Relaxed surfaces of Pt4GeAs7 (R3)

Miller indices refer to the conventional cell with roughly a = 8.5 Å, c = 10.4 Å. A slab's termination, or an adsorbate's site, needn't be the most stable one. Unless it was free, the lattice is the bulk crystal's, which may come from another functional.

A (10-11) slab (14 As, 2 Ge and 8 Pt atoms), relaxed in r2SCAN with the first 16 atoms held:
24
Lattice="6.0174 0 0 0.0205 6.0174 0 0 0 24.6378" pbc="T T F"
As 3.75 2.094 5.81
As 5.228 5.103 5.895
Pt 5.939 2.897 6.695
Pt 3.038 5.915 6.693
Ge 2.323 3.559 7.147
As 0.663 0.574 7.166
As 3.7 0.701 8.864
As 5.332 3.71 8.857
Pt 6.016 0.002 9.564
Pt 3.02 3.011 9.559
As 0.708 2.315 10.26
As 2.33 5.31 10.258
As 3.718 2.308 11.877
As 5.345 5.311 11.879
Pt 0.024 2.997 12.573
Pt 3.037 6.004 12.57
As 0.728 0.722 13.223
Ge 2.303 3.726 13.243
As 3.724 0.562 14.931
As 5.371 3.574 14.944
Pt 3.013 2.869 15.432
Pt 0.096 5.903 15.39
As 0.807 2.074 16.215
As 2.291 5.078 16.188

A (10-11) slab (14 As, 2 Ge and 8 Pt atoms), relaxed in r2SCAN with the first 16 atoms held:
24
Lattice="6.0174 0 0 0.0205 6.0174 0 0 0 24.6378" pbc="T T F"
As 0.803 2.055 5.9
As 2.295 5.057 5.923
Pt 3.016 2.846 6.682
Pt 0.092 5.876 6.713
As 3.719 0.539 7.193
As 5.376 3.551 7.184
As 0.72 0.683 8.868
Ge 2.334 3.696 8.867
Pt 0.024 2.997 9.565
Pt 3.037 6.004 9.568
As 3.718 2.308 10.26
As 5.345 5.311 10.259
As 0.708 2.315 11.877
As 2.33 5.31 11.88
Pt 6.016 0.002 12.574
Pt 3.02 3.011 12.579
As 3.706 0.722 13.237
As 5.328 3.74 13.242
As 0.663 0.598 14.962
Ge 2.318 3.581 14.983
Pt 5.934 2.923 15.415
Pt 3.039 5.94 15.42
As 5.222 5.123 16.22
As 3.752 2.114 16.305

A (10-11) slab with H added as an adsorbate (14 As, 2 Ge, 1 H and 8 Pt atoms), relaxed in r2SCAN with the first 16 atoms held:
25
Lattice="6.0174 0 0 0.0205 6.0174 0 0 0 24.6378" pbc="T T F"
As 3.75 2.094 5.81
As 5.228 5.103 5.895
Pt 5.939 2.897 6.695
Pt 3.038 5.915 6.693
Ge 2.323 3.559 7.147
As 0.663 0.574 7.166
As 3.7 0.701 8.864
As 5.332 3.71 8.857
Pt 6.016 0.002 9.564
Pt 3.02 3.011 9.559
As 0.708 2.315 10.26
As 2.33 5.31 10.258
As 3.718 2.308 11.877
As 5.345 5.311 11.879
Pt 0.024 2.997 12.573
Pt 3.037 6.004 12.57
As 0.724 0.728 13.21
Ge 2.31 3.719 13.184
As 3.75 0.627 14.891
As 5.359 3.601 14.942
Pt 0.057 5.949 15.427
Pt 3.003 2.892 15.45
As 2.288 5.129 16.074
As 0.776 2.113 16.262
H 2.557 5.36 17.55

A (10-11) slab with S added as an adsorbate (14 As, 2 Ge, 8 Pt and 1 S atoms), relaxed in r2SCAN with the first 16 atoms held:
25
Lattice="6.0174 0 0 0.0205 6.0174 0 0 0 24.6378" pbc="T T F"
As 0.803 2.055 5.9
As 2.295 5.057 5.923
Pt 3.016 2.846 6.682
Pt 0.092 5.876 6.713
As 3.719 0.539 7.193
As 5.376 3.551 7.184
As 0.72 0.683 8.868
Ge 2.334 3.696 8.867
Pt 0.024 2.997 9.565
Pt 3.037 6.004 9.568
As 3.718 2.308 10.26
As 5.345 5.311 10.259
As 0.708 2.315 11.877
As 2.33 5.31 11.88
Pt 6.016 0.002 12.574
Pt 3.02 3.011 12.579
As 3.721 0.735 13.227
As 5.327 3.72 13.276
Ge 2.22 3.942 14.758
As 0.678 0.71 14.937
Pt 3.058 0.097 15.447
Pt 5.997 3.081 15.511
As 5.297 5.309 16.325
As 3.988 2.028 16.642
S 2.217 3.388 17.019

A (10-11) slab with S added as an adsorbate (14 As, 2 Ge, 8 Pt and 1 S atoms), relaxed in r2SCAN with the first 16 atoms held:
25
Lattice="6.0174 0 0 0.0205 6.0174 0 0 0 24.6378" pbc="T T F"
As 0.803 2.055 5.9
As 2.295 5.057 5.923
Pt 3.016 2.846 6.682
Pt 0.092 5.876 6.713
As 3.719 0.539 7.193
As 5.376 3.551 7.184
As 0.72 0.683 8.868
Ge 2.334 3.696 8.867
Pt 0.024 2.997 9.565
Pt 3.037 6.004 9.568
As 3.718 2.308 10.26
As 5.345 5.311 10.259
As 0.708 2.315 11.877
As 2.33 5.31 11.88
Pt 6.016 0.002 12.574
Pt 3.02 3.011 12.579
As 3.714 0.724 13.214
As 5.338 3.725 13.245
As 0.668 0.702 14.925
Ge 2.257 3.825 14.904
Pt 3.044 0.044 15.453
Pt 5.96 3.083 15.489
As 3.704 2.247 16.3
As 5.273 5.322 16.298
S 5.279 2.475 17.778

A (10-11) slab with S added as an adsorbate (14 As, 2 Ge, 8 Pt and 1 S atoms), relaxed in r2SCAN with the first 16 atoms held:
25
Lattice="6.0174 0 0 0.0205 6.0174 0 0 0 24.6378" pbc="T T F"
As 0.803 2.055 5.9
As 2.295 5.057 5.923
Pt 3.016 2.846 6.682
Pt 0.092 5.876 6.713
As 3.719 0.539 7.193
As 5.376 3.551 7.184
As 0.72 0.683 8.868
Ge 2.334 3.696 8.867
Pt 0.024 2.997 9.565
Pt 3.037 6.004 9.568
As 3.718 2.308 10.26
As 5.345 5.311 10.259
As 0.708 2.315 11.877
As 2.33 5.31 11.88
Pt 6.016 0.002 12.574
Pt 3.02 3.011 12.579
As 5.326 3.741 13.241
As 3.691 0.69 13.318
Ge 2.258 3.538 14.903
As 0.636 0.639 14.965
Pt 5.908 3.014 15.45
Pt 3 5.89 15.555
As 5.26 5.227 16.304
As 3.74 2.238 16.407
S 2.416 4.146 17.219

A (10-11) slab with S added as an adsorbate (14 As, 2 Ge, 8 Pt and 1 S atoms), relaxed in r2SCAN with the first 16 atoms held:
25
Lattice="6.0174 0 0 0.0205 6.0174 0 0 0 24.6378" pbc="T T F"
As 3.75 2.094 5.81
As 5.228 5.103 5.895
Pt 5.939 2.897 6.695
Pt 3.038 5.915 6.693
Ge 2.323 3.559 7.147
As 0.663 0.574 7.166
As 3.7 0.701 8.864
As 5.332 3.71 8.857
Pt 6.016 0.002 9.564
Pt 3.02 3.011 9.559
As 0.708 2.315 10.26
As 2.33 5.31 10.258
As 3.718 2.308 11.877
As 5.345 5.311 11.879
Pt 0.024 2.997 12.573
Pt 3.037 6.004 12.57
As 0.724 0.681 13.223
Ge 2.298 3.731 13.227
As 3.701 0.624 14.922
As 5.295 3.703 14.901
Pt 0.054 5.995 15.448
Pt 3.021 2.958 15.483
As 0.752 2.199 16.118
As 2.299 5.176 16.229
S 5.84 1.14 17.746

A (10-11) slab with H added as an adsorbate (14 As, 2 Ge, 1 H and 8 Pt atoms), relaxed in HSE06+D4 with the first 16 atoms held:
25
Lattice="6.0174 0 0 0.0205 6.0174 0 0 0 24.6378" pbc="T T F"
As 0.803 2.055 5.9
As 2.295 5.057 5.923
Pt 3.016 2.846 6.682
Pt 0.092 5.876 6.713
As 3.719 0.539 7.193
As 5.376 3.551 7.184
As 0.72 0.683 8.868
Ge 2.334 3.696 8.867
Pt 0.024 2.997 9.565
Pt 3.037 6.004 9.568
As 3.718 2.308 10.26
As 5.345 5.311 10.259
As 0.708 2.315 11.877
As 2.33 5.31 11.88
Pt 6.016 0.002 12.574
Pt 3.02 3.011 12.579
As 3.702 0.731 13.186
As 5.312 3.758 13.191
Ge 2.204 3.676 14.836
As 0.636 0.626 14.917
Pt 5.92 2.937 15.371
Pt 2.982 5.941 15.365
As 3.674 2.168 16.088
As 5.146 5.123 16.073
H 3.445 2.285 17.583

A (10-11) slab with S added as an adsorbate (14 As, 2 Ge, 8 Pt and 1 S atoms), relaxed in HSE06+D4 with the first 16 atoms held:
25
Lattice="6.0174 0 0 0.0205 6.0174 0 0 0 24.6378" pbc="T T F"
As 0.803 2.055 5.9
As 2.295 5.057 5.923
Pt 3.016 2.846 6.682
Pt 0.092 5.876 6.713
As 3.719 0.539 7.193
As 5.376 3.551 7.184
As 0.72 0.683 8.868
Ge 2.334 3.696 8.867
Pt 0.024 2.997 9.565
Pt 3.037 6.004 9.568
As 3.718 2.308 10.26
As 5.345 5.311 10.259
As 0.708 2.315 11.877
As 2.33 5.31 11.88
Pt 6.016 0.002 12.574
Pt 3.02 3.011 12.579
As 3.729 0.743 13.174
As 5.316 3.729 13.24
Ge 2.2 3.97 14.685
As 0.669 0.74 14.882
Pt 3.031 0.111 15.373
Pt 5.997 3.099 15.465
As 5.258 5.33 16.225
As 3.956 2.062 16.489
S 2.172 3.369 16.931

A (10-11) slab with S added as an adsorbate (14 As, 2 Ge, 8 Pt and 1 S atoms), relaxed in HSE06+D4 with the first 16 atoms held:
25
Lattice="6.0174 0 0 0.0205 6.0174 0 0 0 24.6378" pbc="T T F"
As 0.803 2.055 5.9
As 2.295 5.057 5.923
Pt 3.016 2.846 6.682
Pt 0.092 5.876 6.713
As 3.719 0.539 7.193
As 5.376 3.551 7.184
As 0.72 0.683 8.868
Ge 2.334 3.696 8.867
Pt 0.024 2.997 9.565
Pt 3.037 6.004 9.568
As 3.718 2.308 10.26
As 5.345 5.311 10.259
As 0.708 2.315 11.877
As 2.33 5.31 11.88
Pt 6.016 0.002 12.574
Pt 3.02 3.011 12.579
As 3.726 0.738 13.166
As 5.325 3.735 13.195
Ge 2.226 3.848 14.836
As 0.662 0.726 14.873
Pt 3.021 0.051 15.383
Pt 5.944 3.073 15.419
As 3.697 2.266 16.13
As 5.242 5.299 16.171
S 5.178 2.486 17.687
